Relaxed point defects in TaN2Ti2C (P4/nmm)

Each is one defect in a periodic cell, named by the atoms that it adds and removes. Nearby atoms may have rearranged, and its site needn't be the most stable one. Unless it was free, the lattice is the bulk crystal's, which may come from another functional.

One interstitial H atom (C10HN20Ta10Ti20), relaxed in r2SCAN with the lattice free:
61
Lattice="6.1378 -3.0752 -0.0092 3.07 6.1526 -0.003 -0.0179 0.0026 12.9307" pbc="T T T"
C 2.309 -0.767 1.117
C 5.382 -0.77 1.121
Ta 0.767 0.764 1.109
Ta 3.849 0.759 1.095
Ta 6.907 0.774 1.1
C 2.312 2.306 1.092
C 5.378 2.307 1.109
C 8.446 2.306 1.11
Ta 6.915 3.847 1.097
Ta 3.851 3.852 1.095
Ti 2.379 2.302 3.151
Ti 5.405 -0.761 3.292
Ti 2.292 -0.748 3.286
N 0.776 0.767 3.315
N 3.848 0.759 3.293
N 6.919 0.769 3.309
Ti 5.35 2.311 3.27
Ti 8.422 2.277 3.268
N 3.845 3.851 3.289
N 6.908 3.852 3.296
H 1.46 2.328 4.912
N 2.285 -0.761 5.401
N 5.389 -0.768 5.402
Ti 0.617 0.611 5.447
Ti 3.837 0.684 5.413
Ti 6.821 1.001 5.443
N 2.357 2.301 5.428
N 5.325 2.332 5.396
N 8.408 2.292 5.398
Ti 3.92 3.844 5.409
Ti 6.882 3.866 5.407
Ti 5.38 -0.77 7.498
Ti 2.286 -0.742 7.514
N 0.751 0.764 7.515
N 3.82 0.768 7.508
N 6.886 0.779 7.507
Ti 5.327 2.307 7.522
Ti 8.416 2.296 7.523
N 3.816 3.847 7.511
N 6.886 3.855 7.508
Ti 2.287 2.307 7.566
N 2.286 -0.763 9.617
N 5.362 -0.765 9.609
Ti 0.74 0.763 9.605
Ti 3.824 0.759 9.6
Ti 6.882 0.786 9.598
N 2.283 2.31 9.618
N 5.35 2.31 9.614
N 8.425 2.305 9.611
Ti 3.835 3.849 9.607
Ti 6.89 3.853 9.606
Ta 2.29 -0.76 11.802
Ta 5.363 -0.769 11.801
C 0.749 0.768 11.785
C 3.826 0.767 11.777
C 6.892 0.777 11.777
Ta 2.286 2.308 11.808
Ta 5.356 2.307 11.797
Ta 8.427 2.309 11.795
C 3.83 3.849 11.778
C 6.891 3.85 11.778
